Relaxed surfaces of Mg2MnCuNi2 (Cmcm)

Miller indices refer to the conventional cell with roughly a = 4.9 Å, b = 8.5 Å, c = 7.8 Å. A slab's termination, or an adsorbate's site, needn't be the most stable one. Unless it was free, the lattice is the bulk crystal's, which may come from another functional.

A (010) slab (6 Cu, 12 Mg, 6 Mn and 12 Ni atoms, net moment 25.8 μB), relaxed in r2SCAN:
36
Lattice="4.987 0 0 0 7.86 0 0 0 25.8654" pbc="T T F"
Cu 0 1.965 7.195
Mg 2.494 0.416 7.292
Mg 2.494 3.514 7.292
Ni 1.351 5.895 8.125
Ni 3.636 5.895 8.125
Mn 0 3.963 8.618
Mn 0 7.827 8.618
Ni 1.299 1.965 9.304
Ni 3.688 1.965 9.304
Mg 2.494 4.454 10.114
Mg 2.494 7.336 10.114
Cu 0 5.895 10.216
Cu 2.494 1.965 11.386
Mg 0 0.531 11.507
Mg 0 3.399 11.507
Ni 1.196 5.895 12.27
Ni 3.791 5.895 12.27
Mn 2.494 0 12.933
Mn 2.494 3.93 12.933
Ni 1.196 1.965 13.595
Ni 3.791 1.965 13.595
Mg 0 4.461 14.359
Mg 0 7.329 14.359
Cu 2.494 5.895 14.48
Cu 0 1.965 15.65
Mg 2.494 0.524 15.751
Mg 2.494 3.406 15.751
Ni 1.299 5.895 16.561
Ni 3.688 5.895 16.561
Mn 0 0.033 17.248
Mn 0 3.897 17.248
Ni 1.351 1.965 17.741
Ni 3.636 1.965 17.741
Mg 2.494 4.346 18.573
Mg 2.494 7.444 18.573
Cu 0 5.895 18.671

A (110) slab (6 Cu, 12 Mg, 6 Mn and 12 Ni atoms, net moment 25.6 μB), relaxed in r2SCAN:
36
Lattice="4.9421 0 0 0 7.86 0 0 0 25.8765" pbc="T T F"
Mg 2.485 4.402 7.222
Mg 2.485 7.388 7.222
Ni 4.93 5.895 7.26
Cu 1.331 1.965 7.952
Ni 3.637 1.965 8.062
Mn 0.01 0.011 8.591
Mn 0.01 3.919 8.591
Ni 1.256 5.895 9.392
Cu 3.646 5.895 9.393
Mg 2.478 0.521 10.093
Ni 0.058 1.965 10.122
Mg 2.478 3.409 10.093
Mg 0.039 4.458 11.492
Ni 2.464 5.895 11.455
Mg 0.039 7.332 11.492
Ni 1.262 1.965 12.185
Cu 3.825 1.965 12.195
Mn 2.516 0 12.938
Mn 2.516 3.93 12.938
Cu 1.208 5.895 13.682
Ni 3.77 5.895 13.692
Mg 0.051 0.528 14.385
Ni 2.569 1.965 14.421
Mg 0.051 3.402 14.385
Mg 2.554 4.451 15.784
Ni 0.033 5.895 15.755
Mg 2.554 7.339 15.784
Cu 1.386 1.965 16.483
Ni 3.777 1.965 16.484
Mn 0.08 3.941 17.286
Mn 0.08 7.849 17.286
Ni 1.396 5.895 17.814
Cu 3.701 5.895 17.925
Ni 0.103 1.965 18.616
Mg 2.548 0.472 18.655
Mg 2.548 3.458 18.655

A (001) slab (8 Cu, 16 Mg, 8 Mn and 16 Ni atoms, net moment 35.2 μB), relaxed in r2SCAN:
48
Lattice="4.987 0 0 0 8.5338 0 0 0 30.0399" pbc="T T F"
Mn 0 0.134 7.176
Mg 2.494 7.008 7.831
Mg 0 2.973 7.863
Cu 0 7.031 9.043
Ni 1.307 0.738 9.088
Ni 3.68 0.738 9.088
Cu 2.494 2.847 9.076
Ni 1.217 4.975 9.227
Ni 3.77 4.975 9.227
Mg 0 2.87 10.617
Mg 2.494 7.139 10.606
Mn 0 0.01 11.048
Mn 2.494 4.271 11.124
Mg 2.494 1.417 11.585
Mg 0 5.689 11.6
Cu 0 1.503 13.043
Ni 1.297 7.847 13.042
Ni 3.69 7.847 13.042
Ni 1.194 3.569 13.079
Ni 3.793 3.569 13.079
Cu 2.494 5.782 13.077
Mg 2.494 1.416 14.475
Mg 0 5.677 14.487
Mn 0 0 15.007
Mn 2.494 4.267 15.033
Mg 0 2.851 15.564
Mg 2.494 7.123 15.553
Ni 1.299 0.698 16.961
Ni 3.688 0.698 16.961
Cu 2.494 2.764 16.997
Ni 1.196 4.954 16.998
Ni 3.791 4.954 16.998
Cu 0 7.018 16.963
Mg 2.494 7.112 18.44
Mg 0 2.85 18.455
Mn 0 8.529 18.916
Mn 2.494 4.257 18.992
Mg 2.494 1.397 19.423
Mg 0 5.662 19.434
Ni 1.276 7.825 20.813
Ni 3.711 7.825 20.813
Cu 0 1.42 20.964
Ni 1.187 3.528 20.952
Ni 3.8 3.528 20.952
Cu 2.494 5.77 20.997
Mg 2.494 1.293 22.177
Mg 0 5.793 22.209
Mn 2.494 4.133 22.864

A (021) slab (12 Cu, 24 Mg, 12 Mn and 24 Ni atoms, net moment 52 μB), relaxed in r2SCAN:
72
Lattice="9.2846 0 0 2.6787 9.6076 0 0 0 25.5699" pbc="T T F"
Mn 3.002 9.509 7.189
Cu 8.298 5.454 7.639
Cu 7.15 0.585 7.682
Mg 4.207 1.43 7.68
Mg 5.481 6.217 7.673
Mg 8.809 2.707 8.144
Mg 10.153 7.531 8.14
Ni 1.747 0.921 8.785
Ni 2.431 3.221 8.839
Ni 3.084 5.589 8.848
Ni 3.689 7.914 8.793
Mn 5.981 8.686 8.896
Mn 4.732 3.855 8.974
Ni 6.323 2.045 9.371
Ni 7.031 4.574 9.379
Ni 7.637 6.883 9.361
Ni 8.329 9.381 9.355
Mg 8.465 0.223 9.933
Mg 9.795 5.035 9.868
Cu 1.057 2.32 10.548
Mg 3.805 1.534 10.559
Mg 5.133 6.327 10.56
Cu 2.365 7.076 10.552
Mn 8.003 2.945 10.923
Mn 9.32 7.753 10.913
Cu 6.953 8.412 11.243
Cu 5.655 3.604 11.279
Mg 2.924 4.36 11.297
Mg 4.271 9.164 11.285
Mg 6.25 0.846 11.899
Mg 7.584 5.65 11.891
Ni 8.991 1.32 12.474
Ni 9.686 3.829 12.474
Ni 10.31 6.124 12.475
Ni 11.012 8.634 12.477
Mn 2.042 2.018 12.786
Mn 3.369 6.828 12.784
Ni 3.683 0.212 13.093
Ni 4.385 2.722 13.095
Ni 5.009 5.017 13.096
Ni 5.704 7.526 13.096
Mg 7.111 3.196 13.679
Mg 8.446 8 13.671
Cu 7.743 0.434 14.326
Mg 2.486 4.486 14.273
Cu 9.04 5.242 14.291
Mg 3.818 9.29 14.285
Mn 6.692 5.901 14.647
Mn 5.375 1.093 14.656
Cu 3.046 1.769 15.018
Mg 9.563 2.519 15.01
Cu 4.353 6.525 15.022
Mg 10.89 7.312 15.011
Mg 6.23 8.623 15.637
Mg 4.9 3.811 15.702
Ni 7.059 1.963 16.209
Ni 7.665 4.271 16.191
Ni 8.373 6.801 16.198
Ni 9.045 9.072 16.215
Mn 9.963 4.991 16.595
Mn 8.715 0.16 16.674
Ni 2.327 3.257 16.722
Ni 2.98 5.625 16.731
Ni 1.722 0.932 16.777
Ni 3.664 7.925 16.785
Mg 4.542 1.315 17.43
Mg 5.886 6.139 17.426
Mg 9.214 2.629 17.897
Cu 6.397 3.392 17.931
Mg 10.489 7.416 17.89
Cu 7.546 8.261 17.888
Mn 5.088 8.945 18.381
